Relaxed structures from a DFT study of interstitial H in amorphous In-Sn-Zn oxide (In:Sn:Zn = 3:1:2)

They can include metastable forms and reference structures, such as a clean host or a free molecule. Learned potentials proposed many of the starting structures, and made any amorphous part.

A periodic cell (HIn30O85Sn10Zn20, charge +1), relaxed in r2SCAN:
146
Lattice="12.2567 0 0 0 12.2567 0 0 0 12.2567" pbc="T T T"
O 4.398 4.252 0.008
O 7.592 9.158 0.01
O 7.776 3.423 0.116
O 9.36 0.926 0.322
Zn 2.615 3.275 0.258
O 9.699 6.194 0.281
Zn 7.75 7.152 0.269
In 11.55 10.322 0.284
O 11.134 3.356 0.651
O 5.962 6.426 0.742
O 0.145 0.006 0.904
O 0.942 8.991 0.883
Sn 7.597 1.467 1.108
Sn 9.366 4.332 1.098
O 0.217 6.24 1.109
Sn 6.104 4.352 1.239
In 4.865 9.721 1.193
Zn 10.244 7.526 1.646
O 10.164 9.647 1.621
O 3.733 0.728 1.678
In 10.856 1.26 1.786
O 3.053 6.655 1.83
In 8.01 9.874 1.922
In 1.941 11.775 2.004
O 2.005 3.56 2.085
In 0.115 4.392 2.111
O 7.812 5.034 2.12
O 6.21 2.533 2.224
Sn 1.245 7.551 2.305
O 8.386 7.691 2.348
O 3.197 10.155 2.303
O 7.512 12.051 2.273
O 9.133 2.498 2.465
Zn 5.895 6.979 2.655
O 5.994 9.052 2.767
O 10.44 4.944 2.961
O 5.264 5.021 2.966
O 11.522 7.873 3.179
In 4.808 1.279 3.345
In 3.24 4.896 3.255
O 11.787 2.548 3.39
O 0.447 10.549 3.439
O 10.482 12.134 3.505
O 1.091 5.78 3.712
Zn 8.295 6.158 3.702
In 10.668 9.877 3.69
H 0.991 9.794 3.759
O 1.706 0.569 3.886
Zn 1.622 2.494 3.943
O 8.484 10.173 4.019
O 1.981 8.415 4.069
O 3.65 2.863 4.164
Sn 9.951 3.243 4.236
In 3.643 9.905 4.242
In 8.375 0.133 4.261
Zn 12.136 0.091 4.52
Zn 6.626 3.36 4.503
In 11.285 6.265 4.534
O 6.601 6.864 4.501
O 4.509 11.826 4.582
O 6.548 1.37 4.673
O 8.274 4.351 4.771
In 6.977 8.894 4.822
O 9.354 1.711 5.384
O 3.519 5.568 5.357
O 9.474 6.899 5.364
O 4.89 8.827 5.449
In 2.015 6.937 5.557
Zn 2.506 0.169 5.707
O 10.842 4.362 5.706
O 10.951 9.798 5.831
O 1.536 3.098 5.883
O 5.57 3.927 6.125
In 5.476 6.118 6.068
O 2.689 10.48 6.149
In 5.621 0.255 6.31
In 3.588 3.273 6.316
O 0.121 6.488 6.332
O 0.513 12.097 6.375
O 8.164 11.852 6.468
In 8.963 5.236 6.71
O 7.741 8.792 6.7
O 3.749 1.187 6.795
In 0.736 9.946 6.785
In 0.334 4.399 6.881
Zn 9.987 11.13 6.933
In 9.758 8.299 7.054
O 2.296 8.195 7.213
Sn 4.075 9.32 7.267
Sn 8.71 1.489 7.408
O 7.007 5.708 7.514
O 5.44 10.775 7.569
O 6.651 1.461 7.688
O 8.608 3.453 7.696
O 4.818 7.376 7.708
O 10.429 0.527 7.789
Zn 6.577 3.616 7.773
Zn 7.393 10.332 7.83
In 0.089 1.133 8.118
O 11.945 8.771 8.13
O 9.886 6.509 8.201
O 1.706 5.585 8.25
Zn 0.022 6.87 8.386
O 9.435 9.933 8.485
O 0.164 3.203 8.586
O 3.573 3.249 8.694
Zn 3.408 1.229 8.778
O 1.727 0.304 8.993
In 3.083 7.029 8.97
In 6.429 6.837 9.174
O 3.591 9.35 9.284
Zn 1.946 3.985 9.381
O 8.638 1.554 9.615
O 6.795 8.831 9.562
O 6.354 3.296 9.689
Zn 11.171 9.652 9.67
In 6.591 1.06 9.843
O 7.274 11.27 9.776
O 4.63 0.207 9.929
O 4.634 6.018 10.089
O 11.78 6.122 10.097
In 5.304 10.292 10.122
Zn 4.696 4.03 10.228
Zn 8.171 3.462 10.271
Sn 9.8 6.326 10.33
O 11.7 1.291 10.445
O 9.827 4.284 10.537
Sn 8.446 9.723 10.506
O 7.805 6.271 10.625
O 9.947 8.324 10.643
Zn 9.862 0.544 10.703
In 11.646 3.377 10.705
O 0.453 10.337 10.736
O 2.201 7.196 10.896
In 1.182 0.227 11.02
O 10.05 10.898 11.046
O 1.309 4.157 11.225
O 2.773 1.714 11.427
In 2.218 9.298 11.381
Zn 0.746 6.105 11.546
O 6.134 1.38 11.942
O 4.196 8.635 11.878
Sn 4.274 0.465 11.999
In 4.01 6.542 12.125
O 5.466 11.084 12.097
O 2.644 11.324 12.059

A periodic cell (HIn30O85Sn10Zn20, charge +1), relaxed in HSE06:
146
Lattice="12.2567 0 0 0 12.2567 0 0 0 12.2567" pbc="T T T"
O 4.402 4.258 0
O 7.779 3.433 0.137
Zn 7.748 7.148 0.185
O 9.362 0.948 0.34
Zn 2.616 3.287 0.251
O 9.65 6.164 0.273
In 11.537 10.336 0.307
O 11.096 3.385 0.653
O 5.989 6.407 0.691
O 0.134 0.004 0.932
O 0.915 8.99 0.917
Sn 7.593 1.466 1.113
O 0.167 6.252 1.105
Sn 9.339 4.333 1.151
In 4.845 9.736 1.205
Sn 6.091 4.352 1.253
O 10.166 9.638 1.635
O 3.759 0.707 1.674
Zn 10.222 7.5 1.652
In 10.841 1.26 1.808
O 2.98 6.629 1.779
In 8.018 9.854 1.916
In 1.949 11.799 2.001
O 1.98 3.574 2.081
In 0.096 4.404 2.09
O 6.189 2.518 2.185
O 7.784 5.019 2.16
Sn 1.214 7.534 2.308
O 3.197 10.186 2.322
O 7.549 12.055 2.272
O 8.372 7.679 2.367
O 9.132 2.512 2.481
Zn 6.002 6.99 2.607
O 6.024 9.069 2.728
O 5.21 5.095 2.895
O 10.435 4.946 2.978
In 3.222 4.919 3.23
O 11.507 7.86 3.194
In 4.798 1.309 3.34
O 11.771 2.56 3.376
O 0.438 10.532 3.474
O 10.484 12.129 3.518
O 1.078 5.782 3.697
Zn 8.303 6.148 3.739
In 10.665 9.861 3.699
H 0.979 9.77 3.765
O 1.688 0.579 3.873
Zn 1.615 2.507 3.929
O 8.483 10.162 4.012
O 3.648 2.88 4.149
O 1.982 8.4 4.053
Sn 9.97 3.242 4.246
In 8.389 0.11 4.26
In 3.608 9.933 4.255
Zn 12.146 0.059 4.53
In 11.296 6.257 4.547
O 6.598 6.872 4.505
O 4.447 11.873 4.592
O 6.536 1.321 4.672
Zn 6.738 3.254 4.687
O 8.304 4.344 4.799
In 6.972 8.893 4.809
O 3.525 5.576 5.337
O 9.316 1.721 5.365
O 9.493 6.879 5.381
O 4.897 8.884 5.421
In 2.029 6.943 5.548
Zn 2.51 0.172 5.7
O 10.86 4.35 5.713
O 10.955 9.784 5.84
O 1.548 3.133 5.868
In 5.483 6.094 6.048
O 5.561 3.914 6.155
O 2.684 10.473 6.16
In 5.582 0.26 6.318
In 3.583 3.275 6.295
O 0.15 6.471 6.321
O 0.518 12.093 6.394
O 8.197 11.855 6.467
In 8.986 5.23 6.731
O 7.75 8.811 6.675
O 3.736 1.209 6.806
In 0.741 9.956 6.791
In 0.347 4.402 6.886
In 9.743 8.301 7.046
Zn 10.004 11.129 6.953
O 2.323 8.188 7.197
Sn 4.093 9.309 7.248
Sn 8.709 1.475 7.403
O 7.014 5.704 7.498
O 5.442 10.777 7.54
O 6.659 1.438 7.679
O 8.598 3.431 7.655
O 4.829 7.365 7.667
O 10.441 0.553 7.767
Zn 6.591 3.62 7.804
Zn 7.401 10.347 7.812
In 0.087 1.137 8.138
O 11.987 8.8 8.143
O 9.894 6.524 8.185
O 1.711 5.607 8.262
Zn 0.05 6.894 8.384
O 9.444 9.921 8.484
O 0.169 3.2 8.577
O 3.565 3.267 8.711
Zn 3.399 1.253 8.796
O 1.716 0.325 9.016
In 3.1 7.048 8.968
In 6.43 6.85 9.14
O 3.645 9.329 9.255
Zn 1.93 4.002 9.381
O 8.638 1.541 9.608
O 6.796 8.829 9.564
O 6.364 3.277 9.705
Zn 11.179 9.621 9.695
In 6.599 1.051 9.836
O 7.275 11.26 9.764
O 4.638 0.217 9.93
O 4.645 6.044 10.077
O 11.777 6.175 10.099
In 5.312 10.301 10.099
Zn 4.713 4.05 10.221
Zn 8.18 3.448 10.311
Sn 9.806 6.318 10.304
O 9.851 4.285 10.437
O 11.706 1.292 10.466
Sn 8.448 9.719 10.492
O 7.819 6.265 10.558
O 9.924 8.311 10.631
Zn 9.861 0.54 10.723
In 11.636 3.367 10.719
O 0.449 10.329 10.778
O 2.205 7.208 10.887
In 1.185 0.219 11.031
O 10.041 10.886 11.056
O 1.282 4.153 11.228
O 2.773 1.695 11.457
Zn 0.746 6.116 11.544
In 2.192 9.283 11.45
O 6.16 1.33 11.936
O 4.151 8.627 11.931
Sn 4.281 0.456 11.995
In 4.02 6.543 12.127
O 5.432 11.056 12.073
O 2.634 11.324 12.071
O 7.624 9.159 12.255

A periodic cell (In30O85Sn10Zn20), relaxed in r2SCAN:
145
Lattice="12.2567 0 0 0 12.2567 0 0 0 12.2567" pbc="T T T"
O 7.664 9.16 0
O 7.798 3.43 0.125
Zn 2.628 3.3 0.233
O 9.707 6.143 0.247
O 9.367 0.914 0.319
Zn 7.787 7.147 0.258
In 11.553 10.302 0.252
O 11.115 3.353 0.639
O 5.996 6.409 0.703
O 0.962 9.016 0.91
O 0.157 12.237 0.916
Sn 7.609 1.457 1.125
Sn 9.357 4.331 1.148
O 0.149 6.283 1.089
Sn 6.101 4.349 1.245
In 4.827 9.793 1.27
O 3.806 0.793 1.639
Zn 10.334 7.477 1.616
O 2.974 6.54 1.712
O 10.254 9.634 1.674
In 10.86 1.233 1.786
In 8.08 9.818 1.93
In 2.026 11.91 1.906
O 1.98 3.511 2.047
In 0.119 4.398 2.072
O 6.226 2.538 2.249
O 7.794 5.02 2.162
Sn 1.262 7.543 2.3
O 8.474 7.649 2.289
O 3.141 10.238 2.333
O 7.533 12.035 2.267
O 9.138 2.481 2.468
Zn 5.867 6.977 2.624
O 6.068 9.01 2.681
O 5.204 5.068 2.915
O 10.447 4.918 2.957
In 3.197 4.875 3.225
O 11.574 7.834 3.197
In 4.799 1.283 3.371
O 11.782 2.532 3.375
O 10.513 12.078 3.461
O 1.074 5.675 3.69
Zn 8.28 6.2 3.708
O 1.684 0.546 3.804
In 10.787 9.834 3.755
Zn 1.581 2.478 3.949
O 2.238 8.14 3.978
O 8.45 10.137 4.019
O 3.615 2.858 4.142
Sn 9.972 3.207 4.242
In 8.398 0.055 4.262
In 3.232 9.997 4.333
O 0.515 10.333 4.351
Zn 12.157 0.035 4.501
In 11.298 6.227 4.53
O 6.569 6.906 4.479
Zn 6.712 3.254 4.558
O 4.366 11.876 4.614
O 6.551 1.293 4.675
O 8.297 4.313 4.769
In 6.808 8.981 4.795
O 9.456 6.836 5.329
O 9.359 1.659 5.373
O 3.541 5.477 5.382
O 4.761 8.986 5.378
In 2.056 6.869 5.583
O 10.857 4.329 5.714
Zn 2.454 0.236 5.776
O 1.53 3.101 5.881
O 10.64 9.751 5.897
In 5.507 6.086 6.046
O 5.608 3.888 6.102
In 5.573 0.237 6.318
In 3.59 3.313 6.287
O 0.131 6.481 6.315
O 2.637 10.557 6.324
O 0.489 0.015 6.381
In 0.571 10.008 6.48
O 8.115 11.836 6.492
In 8.983 5.191 6.702
O 7.572 8.759 6.682
O 3.75 1.247 6.815
In 0.342 4.403 6.903
In 9.578 8.261 7
Zn 9.908 11.109 7.034
O 2.355 8.132 7.194
Sn 4.046 9.335 7.263
Sn 8.689 1.457 7.404
O 7.027 5.677 7.5
O 5.409 10.791 7.605
O 6.632 1.455 7.688
O 8.609 3.415 7.664
O 4.868 7.384 7.662
Zn 6.582 3.601 7.777
Zn 7.329 10.302 7.847
O 10.39 0.492 7.867
In 0.065 1.154 8.123
O 12.032 8.882 8.056
O 1.723 5.583 8.227
O 9.86 6.526 8.168
Zn 0.068 6.987 8.328
O 9.353 9.849 8.511
O 0.161 3.214 8.606
O 3.585 3.291 8.711
Zn 3.413 1.279 8.789
In 3.112 7.028 8.942
O 1.734 0.373 8.997
In 6.452 6.849 9.135
O 3.623 9.316 9.312
Zn 1.945 4.009 9.389
O 8.637 1.572 9.627
O 6.796 8.833 9.578
Zn 11.217 9.627 9.619
O 6.376 3.306 9.694
In 6.607 1.062 9.839
O 7.276 11.271 9.802
O 4.643 0.225 9.92
O 11.817 6.214 10.035
O 4.662 6.038 10.07
Zn 4.718 4.048 10.22
In 5.315 10.281 10.155
Zn 8.188 3.479 10.295
Sn 9.833 6.337 10.296
O 9.866 4.297 10.403
O 11.701 1.287 10.466
Sn 8.478 9.715 10.493
O 7.837 6.295 10.586
Zn 9.86 0.543 10.693
In 11.646 3.366 10.718
O 10.01 8.33 10.664
O 0.482 10.331 10.736
O 2.226 7.199 10.879
In 1.193 0.219 10.993
O 10.089 10.899 11.005
O 1.293 4.186 11.228
O 2.773 1.724 11.423
In 2.24 9.296 11.379
Zn 0.739 6.143 11.527
O 6.165 1.395 11.938
Sn 4.307 0.498 11.964
O 4.191 8.658 11.959
O 2.675 11.35 12.039
In 4.036 6.552 12.102
O 5.465 11.094 12.118
O 4.421 4.237 12.24

A periodic cell (In30O85Sn10Zn20), relaxed in HSE06:
145
Lattice="12.2567 0 0 0 12.2567 0 0 0 12.2567" pbc="T T T"
O 7.798 3.433 0.138
Zn 2.624 3.309 0.226
O 9.675 6.122 0.241
Zn 7.787 7.143 0.215
O 9.373 0.934 0.337
In 11.544 10.32 0.28
O 11.092 3.377 0.641
O 6.008 6.392 0.677
O 0.942 9.01 0.947
O 0.15 12.237 0.943
Sn 7.608 1.458 1.128
O 0.118 6.291 1.083
Sn 9.34 4.331 1.171
Sn 6.094 4.346 1.253
In 4.815 9.798 1.275
O 3.836 0.764 1.637
Zn 10.326 7.455 1.624
O 2.923 6.513 1.683
O 10.261 9.637 1.697
In 10.848 1.232 1.809
In 8.092 9.798 1.931
In 2.038 11.929 1.9
O 1.958 3.524 2.044
In 0.102 4.41 2.056
O 6.208 2.522 2.207
O 7.777 5.012 2.175
Sn 1.241 7.522 2.306
O 8.469 7.641 2.296
O 3.151 10.267 2.349
O 7.563 12.045 2.268
O 9.136 2.498 2.474
Zn 5.92 6.976 2.597
O 6.077 9.019 2.66
O 5.172 5.098 2.871
O 10.442 4.923 2.966
In 3.186 4.886 3.205
O 11.566 7.825 3.214
In 4.795 1.302 3.366
O 11.761 2.54 3.367
O 10.511 12.075 3.477
O 1.063 5.68 3.671
Zn 8.284 6.19 3.725
O 1.666 0.558 3.782
In 10.788 9.822 3.772
Zn 1.574 2.489 3.932
O 2.233 8.135 3.965
O 8.437 10.133 4.015
O 3.617 2.87 4.124
Sn 9.977 3.212 4.244
In 8.406 0.043 4.26
In 3.222 9.993 4.334
O 0.499 10.326 4.378
Zn 12.166 0.025 4.506
In 11.304 6.221 4.54
O 6.564 6.907 4.481
O 4.321 11.916 4.627
O 6.535 1.269 4.674
Zn 6.77 3.197 4.685
O 8.312 4.309 4.784
In 6.803 8.975 4.779
O 9.466 6.817 5.339
O 9.329 1.671 5.354
O 3.549 5.486 5.364
O 4.768 9.018 5.361
In 2.072 6.875 5.572
O 10.867 4.323 5.716
Zn 2.471 0.227 5.765
O 1.541 3.142 5.86
O 10.636 9.727 5.91
In 5.514 6.076 6.042
O 5.595 3.887 6.131
In 5.543 0.25 6.324
In 3.586 3.316 6.258
O 0.158 6.468 6.301
O 2.638 10.534 6.318
O 0.505 0.02 6.392
In 0.572 10.031 6.491
O 8.144 11.842 6.487
In 8.997 5.185 6.714
O 7.565 8.778 6.662
O 3.741 1.27 6.823
In 0.351 4.408 6.904
In 9.542 8.258 6.988
Zn 9.916 11.1 7.049
O 2.393 8.11 7.185
Sn 4.062 9.324 7.247
Sn 8.695 1.445 7.397
O 7.035 5.677 7.492
O 8.604 3.397 7.63
O 4.886 7.377 7.64
O 5.408 10.796 7.577
O 6.646 1.436 7.681
O 10.404 0.509 7.84
Zn 6.595 3.601 7.799
Zn 7.334 10.32 7.832
In 0.067 1.156 8.13
O 12.097 8.921 8.078
O 1.723 5.604 8.236
O 9.851 6.539 8.153
Zn 0.099 7.015 8.318
O 9.355 9.836 8.508
O 0.159 3.21 8.591
O 3.577 3.306 8.738
Zn 3.406 1.302 8.802
In 3.129 7.043 8.946
O 1.723 0.393 9.017
In 6.454 6.859 9.118
O 3.672 9.302 9.285
Zn 1.927 4.024 9.383
O 8.642 1.558 9.62
O 6.798 8.832 9.586
Zn 11.226 9.599 9.642
O 6.387 3.29 9.705
In 6.618 1.056 9.833
O 7.279 11.264 9.787
O 4.652 0.239 9.921
O 11.808 6.256 10.026
O 4.67 6.059 10.068
In 5.321 10.297 10.119
Zn 4.734 4.063 10.216
Zn 8.201 3.464 10.321
Sn 9.835 6.334 10.275
O 9.883 4.3 10.354
O 11.708 1.288 10.483
O 7.848 6.294 10.543
Sn 8.477 9.71 10.483
O 9.989 8.32 10.65
Zn 9.863 0.538 10.714
In 11.637 3.357 10.726
O 0.477 10.323 10.782
O 2.227 7.209 10.872
In 1.196 0.212 11
O 10.079 10.887 11.019
O 1.267 4.182 11.227
In 2.214 9.28 11.449
O 2.774 1.702 11.458
Zn 0.733 6.151 11.515
O 6.19 1.342 11.933
Sn 4.315 0.485 11.96
O 4.14 8.637 12.018
O 2.663 11.349 12.049
In 4.037 6.547 12.109
O 5.427 11.06 12.088
O 4.425 4.24 12.239
O 7.693 9.163 12.254

A periodic cell (HIn30O85Sn10Zn20, charge +1), relaxed in r2SCAN:
146
Lattice="12.2567 0 0 0 12.2567 0 0 0 12.2567" pbc="T T T"
O 4.417 4.236 0.005
O 7.814 3.433 0.109
Zn 2.631 3.285 0.242
O 9.359 0.899 0.3
O 9.741 6.191 0.282
Zn 7.773 7.156 0.258
In 11.545 10.275 0.253
O 11.153 3.311 0.665
O 5.988 6.407 0.736
O 0.952 8.975 0.896
O 0.148 12.211 0.926
Sn 7.612 1.468 1.094
Sn 9.398 4.337 1.103
O 0.255 6.181 1.064
Sn 6.136 4.349 1.227
In 4.792 9.778 1.237
Zn 10.24 7.544 1.648
O 3.803 0.777 1.655
O 10.19 9.665 1.663
In 10.843 1.217 1.764
O 3.074 6.58 1.802
In 8 9.874 1.915
In 2.016 11.906 1.917
O 2.019 3.499 2.09
In 0.149 4.358 2.104
O 7.845 5.028 2.131
O 6.238 2.536 2.207
Sn 1.263 7.484 2.266
O 8.379 7.69 2.319
O 3.121 10.225 2.341
O 7.491 12.062 2.262
O 9.142 2.465 2.46
Zn 5.898 6.985 2.636
O 5.979 9.05 2.734
O 10.489 4.875 2.954
O 5.31 4.981 2.982
In 3.272 4.87 3.246
O 11.54 7.846 3.155
In 4.879 1.253 3.347
O 11.769 2.409 3.463
O 10.488 12.074 3.476
O 1.091 5.724 3.68
Zn 8.278 6.183 3.711
In 10.647 9.876 3.75
O 1.662 0.507 3.838
Zn 1.7 2.455 3.926
O 2.085 8.295 3.991
H 0.992 9.48 4.033
O 8.417 10.182 4.006
O 3.695 2.832 4.151
Sn 9.937 3.216 4.239
In 8.353 0.124 4.255
In 3.537 9.959 4.289
O 0.439 10.258 4.298
Zn 6.572 3.43 4.437
Zn 12.017 0.411 4.524
In 11.295 6.239 4.513
O 6.578 6.895 4.487
O 4.566 11.804 4.571
O 6.574 1.408 4.682
O 8.275 4.33 4.763
In 6.87 8.951 4.809
O 3.542 5.543 5.337
O 9.467 6.866 5.324
O 9.41 1.655 5.394
O 4.81 8.853 5.455
In 2.047 6.915 5.557
Zn 2.433 0.195 5.737
O 10.849 4.343 5.699
O 1.563 3.115 5.841
O 10.637 9.808 5.887
O 5.579 3.951 6.121
In 5.484 6.148 6.077
O 2.623 10.506 6.198
O 0.441 0.016 6.328
In 5.637 0.248 6.313
In 3.609 3.28 6.307
O 0.136 6.481 6.3
In 0.537 10.069 6.507
O 8.049 11.872 6.471
In 8.973 5.218 6.693
O 7.63 8.764 6.689
O 3.746 1.185 6.764
In 0.347 4.391 6.871
In 9.641 8.273 7.029
Zn 9.82 11.12 7.025
O 2.331 8.125 7.225
Sn 4.004 9.334 7.295
Sn 8.681 1.493 7.405
O 7.026 5.711 7.505
O 5.38 10.782 7.596
O 6.624 1.497 7.696
O 8.62 3.451 7.69
O 4.852 7.396 7.723
Zn 6.579 3.637 7.771
O 10.362 0.487 7.861
Zn 7.29 10.26 7.869
O 11.976 8.871 8.019
In 0.036 1.133 8.132
O 1.728 5.548 8.215
O 9.859 6.52 8.181
Zn 0.08 6.975 8.304
O 9.351 9.865 8.522
O 0.15 3.195 8.579
Zn 3.409 1.216 8.744
O 3.591 3.235 8.694
O 1.715 0.324 8.964
In 3.108 6.984 8.951
In 6.455 6.839 9.168
O 3.583 9.347 9.334
Zn 1.948 3.959 9.359
O 8.636 1.583 9.624
O 6.79 8.837 9.577
Zn 11.204 9.629 9.616
O 6.385 3.328 9.692
In 6.597 1.078 9.834
O 7.264 11.28 9.792
O 4.633 0.221 9.921
O 11.825 6.228 10.017
O 4.666 6.009 10.087
Zn 4.711 4.023 10.221
In 5.302 10.29 10.152
Zn 8.206 3.493 10.265
Sn 9.848 6.351 10.311
O 11.706 1.262 10.45
O 9.881 4.308 10.524
Sn 8.468 9.728 10.498
O 7.85 6.294 10.616
Zn 9.852 0.532 10.672
In 11.66 3.336 10.716
O 10.002 8.342 10.671
O 0.472 10.312 10.728
O 2.239 7.17 10.886
In 1.198 0.189 10.981
O 10.083 10.899 11.013
O 1.309 4.144 11.203
O 2.752 1.701 11.441
In 2.234 9.277 11.353
Zn 0.753 6.095 11.489
O 6.151 1.402 11.925
O 4.19 8.636 11.935
Sn 4.3 0.491 11.969
O 2.672 11.326 12.048
In 4.036 6.535 12.113
O 5.467 11.093 12.12
O 7.634 9.163 12.255

A periodic cell (HIn30O85Sn10Zn20, charge +1), relaxed in HSE06:
146
Lattice="12.2567 0 0 0 12.2567 0 0 0 12.2567" pbc="T T T"
O 7.811 3.438 0.136
Zn 2.632 3.295 0.233
Zn 7.779 7.147 0.198
O 9.359 0.925 0.323
O 9.694 6.152 0.278
In 11.538 10.299 0.277
O 11.119 3.339 0.671
O 6.012 6.392 0.684
O 0.938 8.994 0.925
O 0.192 6.23 1.047
O 0.139 12.215 0.955
Sn 7.607 1.468 1.11
Sn 9.369 4.33 1.159
Sn 6.12 4.353 1.246
In 4.788 9.784 1.241
O 3.825 0.762 1.646
Zn 10.233 7.516 1.647
O 2.993 6.562 1.743
O 10.2 9.655 1.678
In 10.831 1.216 1.789
In 8.018 9.848 1.913
In 2.028 11.922 1.905
O 1.98 3.517 2.078
In 0.134 4.403 2.054
O 6.224 2.53 2.196
O 7.816 5.014 2.171
Sn 1.237 7.489 2.263
O 8.378 7.678 2.33
O 7.533 12.061 2.266
O 3.138 10.256 2.351
O 9.144 2.482 2.479
Zn 5.961 6.993 2.596
O 6.003 9.058 2.704
O 5.232 5.075 2.896
O 10.499 4.868 2.97
In 3.238 4.894 3.221
O 11.529 7.837 3.174
In 4.848 1.292 3.346
O 11.752 2.385 3.474
O 10.488 12.053 3.493
O 1.082 5.733 3.653
Zn 8.279 6.175 3.74
O 1.657 0.517 3.815
In 10.645 9.855 3.764
Zn 1.672 2.471 3.913
O 2.08 8.295 3.976
O 8.414 10.162 4.004
O 3.673 2.858 4.132
H 0.981 9.468 4.053
In 8.369 0.09 4.26
Sn 9.97 3.206 4.253
In 3.507 9.982 4.294
O 0.43 10.24 4.326
Zn 12.036 0.384 4.518
In 11.305 6.232 4.524
O 6.571 6.895 4.49
Zn 6.706 3.288 4.63
O 4.46 11.873 4.596
O 6.554 1.336 4.68
O 8.313 4.315 4.786
In 6.865 8.939 4.796
O 3.545 5.547 5.324
O 9.478 6.839 5.335
O 9.364 1.661 5.377
O 4.818 8.91 5.427
In 2.064 6.925 5.541
Zn 2.465 0.188 5.715
O 10.87 4.333 5.71
O 1.565 3.151 5.832
O 10.637 9.779 5.901
O 5.572 3.926 6.142
In 5.493 6.114 6.06
O 2.622 10.491 6.21
O 0.458 0.019 6.334
In 5.595 0.253 6.327
In 3.597 3.286 6.282
O 0.167 6.473 6.285
In 0.54 10.093 6.519
O 8.082 11.865 6.479
In 8.996 5.203 6.712
O 7.621 8.779 6.671
O 3.736 1.216 6.781
In 0.361 4.404 6.884
In 9.603 8.268 7.014
Zn 9.842 11.11 7.045
O 2.373 8.102 7.211
Sn 4.024 9.321 7.277
Sn 8.684 1.471 7.405
O 7.033 5.697 7.491
O 5.381 10.784 7.57
O 6.635 1.47 7.691
O 8.611 3.422 7.651
O 4.872 7.384 7.684
O 10.383 0.506 7.835
Zn 6.594 3.629 7.798
Zn 7.298 10.279 7.855
O 12.047 8.917 8.046
In 0.044 1.142 8.131
O 1.725 5.572 8.231
O 9.857 6.535 8.161
Zn 0.117 7.011 8.295
O 9.357 9.848 8.522
O 0.155 3.193 8.572
O 3.581 3.263 8.714
Zn 3.402 1.25 8.764
In 3.13 6.999 8.948
O 1.707 0.351 8.981
In 6.46 6.85 9.136
O 3.631 9.329 9.306
Zn 1.93 3.979 9.365
O 8.639 1.565 9.62
O 6.792 8.834 9.58
Zn 11.211 9.6 9.64
O 6.394 3.303 9.708
In 6.608 1.067 9.836
O 7.265 11.268 9.784
O 4.643 0.235 9.921
O 11.818 6.28 10.008
O 4.678 6.033 10.076
In 5.309 10.297 10.127
Zn 4.73 4.042 10.218
Zn 8.214 3.476 10.305
Sn 9.85 6.343 10.281
O 9.901 4.308 10.433
O 11.711 1.266 10.47
Sn 8.468 9.718 10.488
O 7.863 6.288 10.555
Zn 9.855 0.528 10.699
In 11.648 3.328 10.727
O 9.978 8.326 10.661
O 0.468 10.313 10.768
O 2.245 7.186 10.871
In 1.199 0.188 10.983
O 10.071 10.886 11.028
O 1.277 4.149 11.213
In 2.214 9.27 11.404
O 2.755 1.687 11.464
Zn 0.75 6.117 11.475
O 6.174 1.356 11.93
Sn 4.306 0.483 11.962
O 4.149 8.629 11.978
In 4.044 6.538 12.112
O 5.433 11.068 12.094
O 2.66 11.333 12.05
O 7.66 9.163 12.25
O 4.421 4.241 12.254
